Relaxed structures from a DFT study of interstitial H in amorphous In-Ga-Zn oxide (In:Ga:Zn = 1:2:1)

They can include metastable forms and reference structures, such as a clean host or a free molecule. Learned potentials proposed many of the starting structures, and made any amorphous part.

A periodic cell (Ga36HIn18O99Zn18, charge -1), relaxed in r2SCAN:
172
Lattice="13.0226 0 0 0 13.0226 0 0 0 13.0226" pbc="T T T"
O 0.654 12.088 0.041
O 10.983 12.98 0.106
Zn 7.033 1.546 0.295
O 2.12 6.568 0.428
Ga 5.995 7.424 0.428
O 6.501 9.213 0.368
Zn 9.091 7.018 0.611
O 3.959 11.171 0.836
O 10.847 2.922 0.871
O 7.301 3.589 0.921
O 5.992 12.962 1.003
Zn 2.098 11.05 1.194
Ga 11.089 9.289 1.293
O 1.36 9.299 1.362
O 8.569 1.255 1.584
O 9.903 5.454 1.602
O 4.551 2.414 1.691
O 12.023 7.727 1.697
O 9.389 8.644 1.725
In 5.926 10.799 1.726
In 12.294 12.324 1.655
In 5.522 4.453 1.998
In 9.088 3.254 2.087
In 1.661 5.49 2.116
O 5.642 6.622 2.069
O 8.052 11.352 2.211
Zn 12.441 2.937 2.308
O 12.777 4.819 2.39
Ga 11.474 6.101 2.35
O 11.745 10.556 2.467
Zn 5.031 0.585 2.639
O 1.444 2.402 2.618
O 3.38 4.635 2.75
Zn 0.475 8.432 2.836
Ga 8.212 0.046 2.878
O 12.293 0.963 2.947
Ga 8.465 9.68 2.948
O 1.097 11.995 2.925
Ga 3.23 2.809 2.993
O 6.714 9.185 3.128
Ga 1.25 0.794 3.52
Ga 5.64 7.774 3.533
O 5.141 11.668 3.535
O 10.7 3.078 3.589
O 1.274 6.862 3.629
O 6.747 0.735 3.83
O 3.437 1.114 3.805
O 4.04 8.656 3.787
O 8.087 3.922 3.852
O 5.291 3.584 3.964
O 9.655 0.052 4.087
Ga 10.962 1.357 4.24
O 11.138 6.397 4.202
Zn 3.711 10.577 4.254
Ga 0.228 10.789 4.29
O 9.492 9.736 4.468
O 12.608 9.02 4.565
Zn 10.767 8.339 4.696
In 9.734 4.821 4.766
O 5.931 6.555 4.865
In 6.854 2.601 5.002
In 2.726 7.596 4.978
O 1.919 10.248 4.971
Ga 4.97 4.992 5.121
Ga 5.954 12.381 5.14
Zn 12.958 6 5.24
O 1.216 0.837 5.342
O 12.122 11.705 5.436
O 0.659 4.192 5.489
In 9.802 11.529 5.5
O 3.335 5.574 5.614
O 7.521 11.632 5.815
O 11.6 1.312 5.937
O 4.087 11.832 5.946
In 3.267 0.786 5.951
O 8.932 6.331 6.032
O 5.621 0.964 6.208
Zn 12.263 3.145 6.252
O 10.386 3.706 6.316
O 1.163 7.175 6.304
Ga 2.232 4.277 6.4
Ga 12.903 0.055 6.524
O 6.066 4.314 6.491
Zn 7.075 6.147 6.452
O 8.105 1.972 6.553
O 3.331 2.794 6.603
Zn 12.888 8.628 6.579
O 3.595 8.615 6.715
O 10.866 8.581 6.873
O 11.813 6.034 7.042
In 2.568 10.596 7.023
Ga 10.203 6.808 7.282
O 1.46 12.443 7.415
Ga 9.483 2.772 7.536
Ga 6.959 0.94 7.595
Zn 7.319 10.875 7.604
O 10.232 11.473 7.576
Zn 4.931 3.217 7.709
O 6.486 7.457 7.741
Ga 5.025 8.534 7.883
O 1.037 9.367 7.939
O 12.482 3.291 8.137
O 2.063 5.079 8.097
In 2.211 7.329 8.15
O 8.479 9.493 8.312
Ga 10.293 9.736 8.263
O 5.552 10.262 8.252
O 12.299 0.291 8.428
O 7.389 12.53 8.593
O 9.553 1.359 8.746
In 12.86 5.238 8.701
O 6.198 2.094 8.787
O 9.141 3.959 8.936
O 9.171 6.818 8.895
Ga 10.548 12.839 8.854
Ga 7.712 7.99 9.033
O 2.914 11.185 9.079
O 3.911 7.944 9.221
Ga 1.294 12.204 9.264
O 4.061 3.347 9.518
O 0.632 7.037 9.458
Ga 4.624 11.1 9.632
In 12.776 2.038 9.68
O 11.22 9.169 9.744
Ga 2.607 4.403 9.797
Ga 9.618 5.382 10.009
In 0.459 9.049 10.03
O 11.406 5.672 10.143
O 0.954 3.741 10.333
O 0.302 11.079 10.291
O 1.242 0.677 10.403
Ga 5.533 2.691 10.4
Zn 7.011 12.826 10.425
In 8.927 2.575 10.516
O 10.473 12.064 10.519
O 5.061 12.666 10.483
O 6.877 8.164 10.594
O 3.05 5.85 10.734
O 11.043 2.188 10.95
O 6.98 3.709 10.853
Ga 3.936 8.368 11.005
H 8.801 9.529 11.075
O 4.908 9.992 11.101
Ga 10.236 9.036 11.325
O 2.246 8.929 11.406
O 8.127 0.973 11.64
Ga 12.004 6.639 11.61
Ga 6.714 9.666 11.591
Zn 12.089 11.504 11.641
O 9.196 4.563 11.651
O 7.427 11.364 11.742
O 5.282 1.883 12.046
O 12.849 8.21 11.952
O 10.284 7.342 12.075
In 9.256 12.183 12.213
Ga 1.299 0.624 12.261
Zn 0.748 3.898 12.271
Ga 7.083 4.67 12.396
O 4.511 7.342 12.409
Ga 3.521 5.662 12.459
In 4.578 12.642 12.491
Ga 11.386 1.704 12.662
O 12.45 5.236 12.69
O 10.86 10.241 12.686
O 0.189 1.995 12.788
O 2.963 0.919 12.885
O 2.595 3.939 12.895
Zn 10.66 4.592 12.894
O 5.114 4.689 12.926
O 7.426 6.405 12.917
Ga 1.45 8.212 12.904
Ga 3.846 2.609 13.007

A periodic cell (Ga36HIn18O99Zn18, charge -1), relaxed in HSE06:
172
Lattice="13.0226 0 0 0 13.0226 0 0 0 13.0226" pbc="T T T"
O 0.661 12.104 0.068
O 10.984 12.958 0.082
Zn 7.068 1.537 0.299
O 2.12 6.558 0.442
Ga 5.98 7.421 0.448
O 6.465 9.214 0.382
Zn 9.082 6.995 0.605
O 3.97 11.198 0.845
O 10.839 2.899 0.872
O 7.301 3.584 0.937
O 6.002 12.973 1.008
Zn 2.1 11.029 1.15
Ga 11.036 9.266 1.232
O 1.362 9.288 1.333
O 8.582 1.265 1.614
O 9.914 5.44 1.599
O 4.53 2.417 1.677
O 11.988 7.725 1.686
O 9.347 8.638 1.7
In 5.925 10.81 1.74
In 12.269 12.276 1.651
In 5.493 4.445 1.995
In 9.095 3.255 2.101
O 5.607 6.616 2.082
In 1.666 5.537 2.151
O 8.033 11.357 2.24
Zn 12.426 2.94 2.308
Ga 11.479 6.093 2.348
O 12.796 4.829 2.38
O 11.656 10.529 2.393
O 1.392 2.328 2.614
Zn 5.056 0.607 2.651
O 3.335 4.585 2.749
Zn 0.429 8.469 2.809
Ga 8.219 0.049 2.892
O 12.26 0.911 2.941
Ga 3.161 2.767 2.931
Ga 8.46 9.679 2.942
O 1.053 11.954 2.96
O 6.711 9.184 3.122
Ga 1.158 0.753 3.54
Ga 5.642 7.778 3.538
O 10.726 3.071 3.585
O 1.278 6.919 3.622
O 5.16 11.679 3.55
O 6.763 0.754 3.841
O 3.474 1.143 3.8
O 4.048 8.661 3.809
O 5.358 3.647 3.949
O 8.144 3.91 3.876
O 9.645 0.058 4.121
Ga 10.96 1.352 4.242
O 11.144 6.398 4.197
Zn 3.75 10.576 4.301
Ga 0.283 10.816 4.373
O 9.486 9.737 4.462
O 12.623 9.065 4.556
Zn 10.789 8.364 4.688
In 9.761 4.825 4.785
O 5.945 6.582 4.879
In 6.867 2.624 4.997
In 2.723 7.62 4.982
O 1.95 10.252 5.023
Ga 4.989 5.018 5.121
Ga 5.974 12.398 5.139
Zn 12.959 6.006 5.253
O 1.255 0.768 5.353
O 0.669 4.204 5.5
In 9.782 11.518 5.497
O 12.121 11.705 5.467
O 3.341 5.589 5.584
O 7.52 11.63 5.818
In 3.31 0.82 5.903
O 11.66 1.328 5.907
O 8.948 6.321 6.042
O 4.091 11.859 5.962
O 5.628 0.976 6.195
Zn 12.269 3.156 6.277
O 10.38 3.684 6.318
O 1.166 7.193 6.295
Ga 2.247 4.297 6.392
O 6.06 4.334 6.495
Zn 7.087 6.166 6.462
Ga 12.9 0.051 6.552
O 8.077 2.001 6.569
O 3.329 2.804 6.602
Zn 12.902 8.649 6.589
O 3.603 8.627 6.72
O 10.88 8.587 6.863
O 11.809 6.031 7.044
In 2.584 10.618 7.05
Ga 10.211 6.822 7.283
Ga 9.454 2.79 7.546
O 1.407 12.396 7.458
Ga 6.939 0.957 7.6
Zn 7.309 10.882 7.614
O 10.219 11.482 7.563
Zn 4.921 3.247 7.715
O 6.497 7.462 7.762
Ga 5.031 8.526 7.885
O 1.065 9.363 7.952
O 2.079 5.098 8.086
In 2.213 7.344 8.131
O 12.498 3.314 8.157
Ga 10.296 9.747 8.247
O 8.488 9.485 8.279
O 5.551 10.249 8.27
O 12.265 0.337 8.422
O 7.368 12.545 8.589
O 9.528 1.372 8.748
In 12.862 5.254 8.7
O 6.157 2.09 8.788
Ga 10.531 12.86 8.834
O 9.183 6.822 8.894
O 9.13 3.961 8.95
Ga 7.729 8.001 9.041
O 2.934 11.207 9.086
O 3.918 7.902 9.202
Ga 1.308 12.187 9.296
O 0.644 7.038 9.428
O 4.079 3.409 9.532
In 12.775 2.049 9.683
O 11.241 9.171 9.708
Ga 4.626 11.067 9.662
Ga 2.606 4.437 9.793
Ga 9.624 5.385 10.007
In 0.463 9.032 10.027
O 11.409 5.69 10.135
O 0.971 3.739 10.324
O 0.331 11.054 10.32
O 1.208 0.665 10.415
Ga 5.537 2.715 10.397
Zn 7.01 12.809 10.433
In 8.94 2.578 10.528
O 10.479 12.067 10.485
O 5.073 12.613 10.533
O 6.937 8.155 10.622
O 3.035 5.872 10.753
O 6.994 3.698 10.875
H 8.826 9.552 10.936
O 11.045 2.182 10.953
Ga 3.923 8.297 10.99
O 4.9 9.919 11.086
Ga 10.229 9.027 11.268
O 2.248 8.892 11.391
O 8.147 0.96 11.637
O 9.207 4.565 11.643
Ga 11.982 6.634 11.621
Ga 6.692 9.649 11.608
Zn 12.08 11.497 11.621
O 7.455 11.327 11.73
O 12.854 8.188 11.936
O 5.281 1.885 12.027
O 10.275 7.359 12.07
In 9.273 12.158 12.164
Ga 1.293 0.632 12.272
Zn 0.75 3.9 12.258
Ga 7.071 4.658 12.416
O 4.515 7.312 12.413
Ga 3.511 5.648 12.47
In 4.578 12.675 12.519
O 10.828 10.227 12.63
Ga 11.383 1.686 12.663
O 12.439 5.227 12.677
O 0.178 1.998 12.777
O 2.963 0.936 12.859
O 2.6 3.932 12.87
Zn 10.66 4.567 12.898
O 5.106 4.667 12.934
O 7.403 6.387 12.945
Ga 1.45 8.191 12.889
Ga 3.86 2.621 12.984

A periodic cell (Ga36HIn18O99Zn18, charge -1), relaxed in r2SCAN:
172
Lattice="13.0226 0 0 0 13.0226 0 0 0 13.0226" pbc="T T T"
O 0.773 12.096 0.116
Zn 7.083 1.521 0.249
O 2.045 6.538 0.446
O 6.485 9.16 0.449
Zn 9.01 6.914 0.638
Ga 5.948 7.393 0.583
O 4.009 11.13 0.779
O 7.339 3.56 0.94
O 11.003 2.924 0.961
Ga 10.908 9.189 1.043
O 6.007 12.992 1.027
Zn 2.142 11.036 1.135
O 1.412 9.295 1.343
O 8.631 1.194 1.547
O 9.866 5.409 1.642
O 11.923 7.704 1.631
In 12.296 12.264 1.596
O 4.557 2.422 1.723
O 9.27 8.568 1.696
In 5.919 10.818 1.746
In 5.564 4.405 2.045
In 9.152 3.194 2.088
O 11.592 10.468 2.14
In 1.607 5.543 2.188
O 5.72 6.571 2.219
O 8.035 11.348 2.203
Zn 12.485 2.919 2.301
Ga 11.442 6.093 2.361
O 12.751 4.828 2.49
Zn 5.035 0.63 2.647
O 1.393 2.34 2.627
O 3.329 4.615 2.703
Zn 0.314 8.553 2.729
Ga 8.211 0.039 2.872
Ga 8.46 9.674 2.927
O 12.28 0.874 2.952
Ga 3.162 2.803 2.964
O 1.069 11.926 2.987
O 6.705 9.217 3.183
Ga 1.19 0.743 3.546
O 5.117 11.712 3.524
O 10.713 3.055 3.647
O 1.193 6.998 3.571
Ga 5.673 7.797 3.643
O 6.76 0.769 3.813
O 3.439 1.149 3.819
O 8.105 3.88 3.845
O 4.056 8.675 3.755
O 5.296 3.687 4.022
O 9.646 0.053 4.094
O 11.106 6.413 4.222
Ga 10.989 1.323 4.251
Zn 3.751 10.577 4.284
O 9.495 9.747 4.438
Ga 0.35 10.847 4.421
O 12.581 9.142 4.49
Zn 10.774 8.361 4.64
In 9.738 4.77 4.798
In 2.66 7.675 4.902
In 6.825 2.625 5.004
O 5.919 6.669 5.061
O 1.983 10.196 5.051
Ga 5.947 12.418 5.111
Ga 4.955 5.079 5.195
Zn 12.921 6.001 5.219
O 1.245 0.749 5.372
O 0.659 4.214 5.432
In 9.764 11.529 5.479
O 12.168 11.689 5.527
O 3.272 5.618 5.562
O 7.499 11.629 5.741
O 11.643 1.312 5.938
In 3.296 0.823 5.951
O 4.104 11.847 5.957
O 8.928 6.278 6.077
O 5.601 0.997 6.165
Zn 12.267 3.154 6.247
O 1.081 7.245 6.213
O 10.388 3.705 6.409
Ga 2.195 4.303 6.405
Zn 12.872 8.736 6.513
Ga 12.927 0.05 6.598
O 8.03 2.034 6.595
O 3.299 2.826 6.634
O 6.026 4.368 6.566
Zn 7.101 6.105 6.602
O 3.607 8.597 6.661
O 10.886 8.569 6.822
O 11.844 5.976 7.081
In 2.642 10.603 7.075
Ga 10.254 6.782 7.26
Zn 7.197 10.861 7.501
O 10.213 11.514 7.527
O 1.512 12.427 7.519
Ga 6.895 0.96 7.609
Ga 9.415 2.786 7.588
Zn 4.863 3.282 7.753
Ga 5.013 8.415 7.848
O 1.008 9.391 7.928
O 12.869 3.278 8.041
O 6.493 7.336 8.03
In 2.127 7.374 8.016
O 8.449 9.466 8.034
O 2.122 5.166 8.089
Ga 10.26 9.773 8.15
O 5.488 10.161 8.185
O 12.285 0.304 8.43
O 7.261 12.482 8.521
O 9.441 1.336 8.745
O 6.021 2.034 8.784
In 12.882 5.221 8.768
Ga 10.524 12.889 8.814
O 9.233 6.787 8.876
O 9.167 3.91 9.046
Ga 7.873 8.043 9
O 3.851 7.775 9.103
O 2.896 10.983 9.184
Ga 1.363 12.122 9.355
O 0.664 7.049 9.461
In 12.979 2.034 9.628
O 4.127 3.557 9.592
O 11.019 9.186 9.709
Ga 4.604 10.75 9.736
Ga 2.652 4.583 9.817
Ga 9.644 5.365 10.039
In 0.484 9.034 10.05
O 11.424 5.718 10.198
O 1.023 3.875 10.35
O 0.239 11.053 10.337
O 1.357 0.629 10.429
Ga 5.557 2.732 10.412
O 10.279 12.073 10.424
Zn 6.918 12.643 10.37
In 9.017 2.475 10.627
O 5.015 12.291 10.607
O 11.257 2.217 10.762
O 8.107 8.633 10.761
O 5.194 9.34 10.817
O 7.04 3.658 10.89
O 3.144 5.98 10.863
Ga 3.827 7.891 10.941
Ga 9.954 8.912 11.18
O 2.318 8.857 11.377
O 7.894 0.831 11.531
Zn 11.839 11.486 11.477
O 9.173 4.737 11.725
Ga 11.98 6.67 11.705
Ga 6.782 9.583 11.71
O 7.457 11.251 11.754
O 5.233 1.842 11.998
O 12.856 8.247 11.968
O 10.286 7.407 12.192
In 9.183 12.252 12.236
Ga 1.298 0.64 12.309
Zn 0.699 3.877 12.286
H 9.534 2.171 12.409
Ga 7.179 4.641 12.411
O 10.456 10.196 12.466
In 4.554 12.734 12.549
Ga 11.285 1.754 12.555
Ga 3.497 5.598 12.626
O 4.478 7.269 12.578
O 0.145 1.993 12.737
O 12.426 5.243 12.745
O 2.565 3.922 12.873
Zn 10.65 4.548 12.939
O 7.332 6.426 12.871
Ga 1.485 8.215 12.899
O 2.951 0.984 12.966
Ga 3.89 2.665 13.016
O 5.093 4.579 12.98
O 11.07 12.92 12.955

A periodic cell (Ga36HIn18O99Zn18, charge -1), relaxed in HSE06:
172
Lattice="13.0226 0 0 0 13.0226 0 0 0 13.0226" pbc="T T T"
O 7.268 6.449 0
O 10.973 12.96 0.121
Zn 7.142 1.56 0.231
O 0.898 12.15 0.219
O 2.048 6.484 0.432
O 6.423 9.194 0.461
Ga 5.883 7.434 0.647
Zn 8.992 6.836 0.696
O 4.077 11.169 0.78
O 10.998 2.879 0.934
Ga 10.891 9.015 0.894
O 7.33 3.633 0.965
O 6.066 13.004 1.031
Zn 2.217 10.998 1.096
O 1.519 9.26 1.35
In 12.307 12.122 1.539
O 8.615 1.252 1.579
O 11.961 7.592 1.591
O 4.547 2.42 1.691
O 9.898 5.345 1.655
O 9.278 8.526 1.718
In 5.939 10.847 1.781
In 5.529 4.418 2.027
O 11.718 10.255 1.958
In 9.154 3.214 2.088
In 1.649 5.591 2.229
O 8.057 11.353 2.219
Zn 12.473 2.889 2.307
Ga 11.492 6.008 2.343
O 5.578 6.599 2.255
O 12.826 4.781 2.469
Zn 5.103 0.675 2.643
O 1.358 2.206 2.632
O 3.284 4.532 2.711
Zn 0.235 8.624 2.656
Ga 8.231 0.055 2.863
O 12.218 0.768 2.927
Ga 3.107 2.723 2.893
Ga 8.476 9.662 2.908
O 1.004 11.85 3.04
O 6.722 9.213 3.167
O 1.203 7.078 3.52
Ga 1.031 0.654 3.559
O 10.748 3.037 3.623
O 5.152 11.737 3.55
Ga 5.656 7.832 3.666
O 6.802 0.793 3.831
O 3.572 1.2 3.836
O 4.067 8.738 3.784
O 8.161 3.869 3.864
O 5.381 3.771 4.005
O 9.633 0.054 4.121
Ga 10.983 1.311 4.239
O 11.13 6.379 4.206
Zn 3.776 10.62 4.336
O 9.518 9.746 4.415
O 12.579 9.132 4.512
Ga 0.354 10.818 4.493
Zn 10.795 8.351 4.587
In 9.754 4.781 4.783
In 2.601 7.782 4.864
In 6.841 2.661 4.999
O 5.922 6.709 5.073
O 1.992 10.169 5.09
Ga 5.992 12.461 5.1
Ga 4.958 5.121 5.182
Zn 12.893 5.973 5.274
O 1.276 0.673 5.364
O 0.64 4.194 5.506
O 3.265 5.643 5.538
In 9.731 11.515 5.465
O 12.153 11.665 5.566
O 7.5 11.613 5.736
In 3.329 0.844 5.889
O 11.7 1.315 5.901
O 4.082 11.87 5.981
O 8.933 6.284 6.059
O 5.636 1.003 6.172
O 1.066 7.24 6.179
Zn 12.254 3.143 6.326
O 10.376 3.722 6.385
Ga 2.234 4.303 6.364
Ga 12.924 0.026 6.606
O 8.018 2.119 6.619
O 3.299 2.81 6.633
O 5.997 4.402 6.569
Zn 7.098 6.12 6.584
O 3.597 8.582 6.648
Zn 12.849 8.707 6.576
O 10.859 8.595 6.866
O 11.836 6.022 7.119
In 2.648 10.603 7.099
Ga 10.236 6.806 7.248
Zn 7.144 10.902 7.505
O 10.154 11.528 7.506
O 1.452 12.365 7.542
Ga 6.908 1.013 7.621
Ga 9.408 2.869 7.608
Zn 4.857 3.294 7.758
Ga 4.992 8.423 7.832
In 2.166 7.283 7.933
O 1.071 9.335 7.933
O 6.453 7.332 8.016
O 2.104 5.1 8.069
O 8.365 9.489 8.073
Ga 10.165 9.793 8.139
O 12.538 3.305 8.202
O 5.443 10.173 8.167
O 12.243 0.318 8.422
O 7.275 12.526 8.512
O 9.425 1.398 8.732
Ga 10.47 12.935 8.749
O 6.057 2.091 8.796
In 12.835 5.24 8.823
O 9.2 6.825 8.841
Ga 7.809 8.035 8.992
O 9.232 3.939 9.114
O 3.829 7.768 9.077
O 2.903 10.997 9.211
O 0.749 7.012 9.424
Ga 1.351 12.108 9.367
O 4.122 3.546 9.606
In 12.895 2.01 9.693
Ga 4.612 10.753 9.746
Ga 2.634 4.555 9.81
O 10.85 9.325 9.775
Ga 9.618 5.447 10.043
In 0.793 8.969 10.064
O 11.383 5.897 10.21
O 0.995 3.863 10.331
O 0.318 10.942 10.33
O 1.29 0.605 10.428
Ga 5.605 2.805 10.415
O 10.222 12.146 10.363
Zn 7.007 12.613 10.383
In 9.02 2.448 10.633
O 5.098 12.248 10.642
O 3.165 5.957 10.835
O 8.003 8.496 10.793
O 5.208 9.307 10.771
O 11.192 2.093 10.897
O 7.071 3.76 10.881
Ga 3.887 7.832 10.912
Zn 11.602 10.986 10.929
Ga 9.779 8.877 11.203
O 2.429 8.836 11.427
O 8.008 0.783 11.572
Ga 6.74 9.576 11.727
O 7.559 11.171 11.681
O 9.119 5.159 11.775
Ga 11.977 6.705 11.777
O 12.958 8.225 11.931
O 5.345 1.869 11.986
In 9.26 12.189 12.25
Ga 1.358 0.627 12.311
Zn 0.71 3.894 12.287
H 9.259 2.793 12.396
Ga 7.243 4.701 12.424
O 10.379 7.597 12.392
O 10.351 10.214 12.4
Ga 3.495 5.569 12.599
O 4.488 7.234 12.559
In 4.63 12.763 12.555
Ga 11.414 1.658 12.657
O 0.22 1.989 12.731
O 12.35 5.191 12.697
O 3.038 1.017 12.829
O 2.581 3.895 12.803
Zn 10.573 4.455 12.856
Ga 1.549 8.183 12.924
Ga 3.962 2.698 12.964
O 5.063 4.552 12.977

A periodic cell (Ga36HIn18O99Zn18, charge -1), relaxed in r2SCAN:
172
Lattice="13.0226 0 0 0 13.0226 0 0 0 13.0226" pbc="T T T"
Zn 7.02 1.612 0.277
O 0.869 12.177 0.328
O 2.097 6.567 0.483
O 6.49 9.221 0.462
Zn 9.092 7.05 0.603
Ga 5.975 7.445 0.585
O 10.853 2.865 0.81
O 3.999 11.133 0.859
O 7.295 3.706 0.956
Ga 11.072 9.41 1.116
O 6.033 12.98 1.054
Zn 2.137 11.058 1.296
O 9.629 12.099 1.319
O 1.406 9.285 1.372
H 9.245 11.231 1.491
In 12.092 11.901 1.492
O 8.492 1.426 1.565
O 9.904 5.468 1.565
O 9.351 8.757 1.645
O 4.532 2.433 1.681
O 11.926 7.777 1.655
In 5.829 10.771 1.874
In 5.482 4.409 2.042
In 9.114 3.335 2.081
Zn 12.43 2.87 2.206
In 1.632 5.493 2.173
O 5.579 6.561 2.167
Ga 11.486 6.109 2.303
O 12.753 4.787 2.376
O 1.32 2.196 2.643
Ga 8.354 0.015 2.687
Zn 5.122 0.673 2.655
O 7.731 11.282 2.675
O 12.167 0.696 2.798
O 3.281 4.508 2.772
Zn 0.415 8.453 2.765
Ga 3.086 2.689 2.924
Ga 8.391 9.575 3.022
O 1.011 11.77 3.041
O 6.682 9.018 3.151
Ga 0.95 0.595 3.497
O 10.768 3.044 3.537
O 1.207 6.897 3.623
Ga 5.583 7.7 3.656
O 5.106 11.705 3.668
O 6.873 0.797 3.754
O 3.602 1.171 3.823
O 4.034 8.685 3.808
O 8.164 3.97 3.878
O 5.38 3.712 4.024
O 9.621 0.072 4.093
Ga 10.977 1.305 4.147
O 11.144 6.398 4.177
O 12.569 9.12 4.411
O 9.566 9.722 4.41
Zn 3.777 10.572 4.495
Ga 0.383 10.79 4.522
Zn 10.802 8.314 4.658
In 9.788 4.832 4.809
In 6.896 2.624 4.943
In 2.644 7.694 4.962
Ga 6.214 12.479 4.978
O 5.923 6.625 5.075
O 1.96 10.054 5.147
Ga 4.967 5.041 5.229
Zn 12.953 5.984 5.219
O 1.249 0.587 5.31
In 9.775 11.528 5.446
O 0.669 4.192 5.453
O 3.285 5.608 5.578
O 12.15 11.607 5.59
O 11.703 1.282 5.812
O 7.598 11.619 5.8
In 3.32 0.775 5.873
O 5.661 0.898 6.133
O 8.93 6.304 6.11
O 3.927 11.805 6.108
Zn 12.292 3.093 6.213
O 10.417 3.652 6.319
O 1.079 7.223 6.268
Ga 2.228 4.278 6.387
Ga 12.886 0.022 6.616
O 8.022 2.069 6.582
O 3.304 2.779 6.614
O 6.014 4.373 6.624
Zn 7.094 6.101 6.638
Zn 12.867 8.687 6.575
O 3.611 8.575 6.723
O 10.899 8.6 6.827
O 11.809 5.998 7.041
In 2.559 10.619 7.175
Ga 10.24 6.833 7.294
Ga 9.392 2.876 7.546
O 10.178 11.547 7.496
Ga 6.898 0.977 7.597
Zn 7.234 10.925 7.57
O 1.373 12.411 7.609
Zn 4.843 3.258 7.756
Ga 5.029 8.467 7.885
O 6.499 7.371 8.047
O 1.017 9.354 7.984
O 8.465 9.489 8.021
O 12.718 3.267 8.057
O 2.109 5.132 8.084
In 2.17 7.347 8.071
Ga 10.266 9.824 8.151
O 5.532 10.205 8.234
O 12.141 0.381 8.424
O 7.345 12.557 8.579
O 9.418 1.461 8.741
In 12.88 5.218 8.696
O 6.055 2.06 8.793
Ga 10.383 12.932 8.766
O 9.118 4.064 8.945
O 9.257 6.886 8.927
Ga 7.857 8.107 9.02
O 3.882 7.827 9.159
O 2.91 11.077 9.263
Ga 1.352 12.165 9.441
O 0.646 7.027 9.467
O 4.066 3.488 9.597
In 12.825 2.048 9.655
O 11.05 9.219 9.69
Ga 4.647 10.885 9.741
Ga 2.619 4.554 9.827
Ga 9.645 5.441 10.057
O 11.444 5.653 10.149
In 0.49 9.022 10.073
O 0.976 3.847 10.325
O 10.102 12.019 10.314
Ga 5.549 2.767 10.408
O 0.272 11.034 10.381
Zn 7.022 12.784 10.436
O 1.181 0.655 10.509
In 8.937 2.646 10.534
O 5.09 12.42 10.615
O 6.973 3.807 10.843
O 3.092 5.984 10.834
O 8.077 8.739 10.765
O 11.085 2.315 10.887
O 5.173 9.498 10.886
Ga 3.862 8.017 10.972
Ga 9.952 8.892 11.148
Zn 11.719 11.437 11.246
O 2.301 8.872 11.408
O 8.106 1.042 11.615
Ga 12.002 6.662 11.609
O 9.192 4.586 11.671
Ga 6.794 9.726 11.74
O 7.456 11.403 11.81
O 5.34 1.888 12.025
O 10.216 7.263 11.974
O 12.844 8.231 11.975
Zn 0.748 3.965 12.259
In 9.27 12.329 12.259
Ga 1.293 0.641 12.399
Ga 7.067 4.722 12.422
O 10.49 10.153 12.389
O 4.539 7.283 12.518
Ga 11.494 1.718 12.564
Ga 3.507 5.643 12.578
In 4.592 12.695 12.589
O 11.353 12.923 12.634
O 12.445 5.289 12.719
O 3.014 1.009 12.83
O 0.255 2.112 12.807
O 2.591 3.96 12.883
O 5.085 4.622 12.942
Zn 10.687 4.561 12.873
O 7.385 6.492 12.888
Ga 1.467 8.22 12.919
Ga 3.906 2.678 12.968
